Relaxed crystal structures

Pm2AsS (I41/amd), relaxed in r2SCAN+rVV10:
{"group": "I4_1/amd", "origin": 2, "cell": {"a": 5.831, "c": 11.657}, "sites": [["Pm", "8e", 0, 0.25, 0.1248], ["As", "4a", 0, 0.75, 0.125], ["S", "4b", 0, 0.25, 0.375]]}

Pm2S (P-3m1), relaxed in r2SCAN+rVV10:
{"group": "P-3m1", "cell": {"a": 3.906, "c": 6.46}, "sites": [["Pm", "2d", "1/3", "2/3", 0.2664], ["S", "1a", 0, 0, 0]]}

Pm4S3 (R-3m), relaxed in r2SCAN+rVV10:
{"group": "R-3m", "cell": {"a": 3.973, "c": 39.02}, "sites": [["Pm", "6c", 0, 0, 0.1277], ["Pm", "6c", 0, 0, 0.2897], ["S", "3a", 0, 0, 0], ["S", "6c", 0, 0, 0.4188]]}

Ca2Pm3S4 (P-3m1), relaxed in r2SCAN+rVV10:
{"group": "P-3m1", "cell": {"a": 3.979, "c": 16.561}, "sites": [["Pm", "1a", 0, 0, 0], ["S", "2d", "1/3", "2/3", 0.1001], ["Pm", "2d", "2/3", "1/3", 0.1986], ["S", "2c", 0, 0, 0.3032], ["Ca", "2d", "1/3", "2/3", 0.4005]]}

CaPm4S4 (P3m1), relaxed in r2SCAN+rVV10:
{"group": "P3m1", "cell": {"a": 3.994, "c": 16.389}, "sites": [["Pm", "1a", 0, 0, 0], ["S", "1b", "1/3", "2/3", 0.0967], ["Pm", "1c", "2/3", "1/3", 0.1941], ["S", "1a", 0, 0, 0.2984], ["Pm", "1b", "1/3", "2/3", 0.4031], ["S", "1c", "2/3", "1/3", 0.5002], ["Pm", "1a", 0, 0, 0.597], ["S", "1b", "1/3", "2/3", 0.7031], ["Ca", "1c", "2/3", "1/3", 0.8032]]}

Sr4AsS2 (Cmmm), relaxed in r2SCAN+rVV10:
{"group": "Cmmm", "cell": {"a": 8.551, "b": 12.254, "c": 4.392}, "sites": [["As", "2a", 0, 0, 0], ["Sr", "4h", 0.2372, 0, 0.5], ["Sr", "4i", 0, 0.2437, 0], ["S", "4f", 0.25, 0.25, 0.5]]}

Pm3Y2S4 (P-3m1), relaxed in r2SCAN+rVV10:
{"group": "P-3m1", "cell": {"a": 3.927, "c": 16.211}, "sites": [["Pm", "1a", 0, 0, 0], ["S", "2d", "1/3", "2/3", 0.1041], ["Pm", "2d", "2/3", "1/3", 0.2085], ["S", "2c", 0, 0, 0.3137], ["Y", "2d", "1/3", "2/3", 0.4108]]}

Pm2Y2S3F2 (R-3m), relaxed in r2SCAN+rVV10:
{"group": "R-3m", "cell": {"a": 3.906, "c": 39.594}, "sites": [["Y", "6c", 0, 0, 0.1244], ["Pm", "6c", 0, 0, 0.2897], ["S", "3a", 0, 0, 0], ["S", "6c", 0, 0, 0.4205], ["F", "6c", 0, 0, 0.1838]]}

Y3S2F2 (R-3m), relaxed in r2SCAN+rVV10:
{"group": "R-3m", "cell": {"a": 3.869, "c": 28.822}, "sites": [["Y", "3a", 0, 0, 0], ["Y", "6c", 0, 0, 0.2248], ["S", "6c", 0, 0, 0.3896], ["F", "6c", 0, 0, 0.1427]]}

Pm3Ac2S4 (P-3m1), relaxed in r2SCAN+rVV10:
{"group": "P-3m1", "cell": {"a": 4.071, "c": 17.063}, "sites": [["Pm", "1a", 0, 0, 0], ["S", "2d", "1/3", "2/3", 0.095], ["Pm", "2d", "2/3", "1/3", 0.189], ["S", "2c", 0, 0, 0.2841], ["Ac", "2d", "1/3", "2/3", 0.4]]}

Pm3Ac2As2S2 (P-3m1), relaxed in r2SCAN+rVV10:
{"group": "P-3m1", "cell": {"a": 4.183, "c": 17.207}, "sites": [["Pm", "1a", 0, 0, 0], ["As", "2d", "1/3", "2/3", 0.1005], ["Pm", "2d", "2/3", "1/3", 0.1963], ["S", "2c", 0, 0, 0.2925], ["Ac", "2d", "1/3", "2/3", 0.4028]]}

Pm2Ac2AsS2F2 (R-3m), relaxed in r2SCAN+rVV10:
{"group": "R-3m", "cell": {"a": 4.222, "c": 41.002}, "sites": [["Ac", "6c", 0, 0, 0.1239], ["Pm", "6c", 0, 0, 0.2944], ["As", "3a", 0, 0, 0], ["S", "6c", 0, 0, 0.414], ["F", "6c", 0, 0, 0.1874]]}

Ac4S3F2 (R-3m), relaxed in r2SCAN+rVV10:
{"group": "R-3m", "cell": {"a": 4.256, "c": 42.728}, "sites": [["Ac", "6c", 0, 0, 0.1254], ["Ac", "6c", 0, 0, 0.2919], ["S", "3a", 0, 0, 0], ["S", "6c", 0, 0, 0.4177], ["F", "6c", 0, 0, 0.1859]]}

Pm2Ac3AsS3 (P3m1), relaxed in r2SCAN+rVV10:
{"group": "P3m1", "cell": {"a": 4.192, "c": 17.367}, "sites": [["Ac", "1a", 0, 0, 0], ["S", "1b", "1/3", "2/3", 0.1094], ["Pm", "1c", "2/3", "1/3", 0.2033], ["As", "1a", 0, 0, 0.2991], ["Pm", "1b", "1/3", "2/3", 0.3946], ["S", "1c", "2/3", "1/3", 0.4888], ["Ac", "1a", 0, 0, 0.5939], ["S", "1b", "1/3", "2/3", 0.6975], ["Ac", "1c", "2/3", "1/3", 0.8067]]}

Pm2Ac3AsS3 (P3m1), relaxed in r2SCAN:
{"group": "P3m1", "cell": {"a": 4.208, "c": 17.43}, "sites": [["Ac", "1a", 0, 0, 0], ["S", "1b", "1/3", "2/3", 0.1094], ["Pm", "1c", "2/3", "1/3", 0.2033], ["As", "1a", 0, 0, 0.2989], ["Pm", "1b", "1/3", "2/3", 0.3941], ["S", "1c", "2/3", "1/3", 0.4887], ["Ac", "1a", 0, 0, 0.5935], ["S", "1b", "1/3", "2/3", 0.6967], ["Ac", "1c", "2/3", "1/3", 0.806]]}
